Relaxed crystal structures

Hf2Rh5Ga (Pbam), relaxed in r2SCAN:
{"group": "Pbam", "cell": {"a": 5.485, "b": 10.849, "c": 4.043}, "sites": [["Hf", "4g", 0.1878, 0.1384, 0], ["Rh", "2b", 0, 0, 0.5], ["Rh", "4g", 0.1935, 0.3901, 0], ["Rh", "4h", 0.0614, 0.7465, 0.5], ["Ga", "2d", 0, 0.5, 0.5]]}

Hf3Rh4Si4 (Immm), relaxed in r2SCAN:
{"group": "Immm", "cell": {"a": 3.828, "b": 6.82, "c": 12.927}, "sites": [["Hf", "2a", 0, 0, 0], ["Hf", "4j", 0.5, 0, 0.3774], ["Rh", "8l", 0, 0.2975, 0.3275], ["Si", "4h", 0, 0.1888, 0.5], ["Si", "4i", 0, 0, 0.2183]]}

Hf2Rh3Cd (P4/mmm), relaxed in r2SCAN:
{"group": "P4/mmm", "cell": {"a": 3.286, "c": 9.382}, "sites": [["Hf", "2g", 0, 0, 0.1736], ["Rh", "1c", 0.5, 0.5, 0], ["Rh", "2h", 0.5, 0.5, 0.3204], ["Cd", "1b", 0, 0, 0.5]]}

Hf2Rh3Cd (P-3m1), relaxed in r2SCAN:
{"group": "P-3m1", "cell": {"a": 4.544, "c": 5.595}, "sites": [["Cd", "1a", 0, 0, 0], ["Hf", "2d", "1/3", "2/3", 0.3161], ["Rh", "1b", 0, 0, 0.5], ["Rh", "2d", "1/3", "2/3", 0.8031]]}
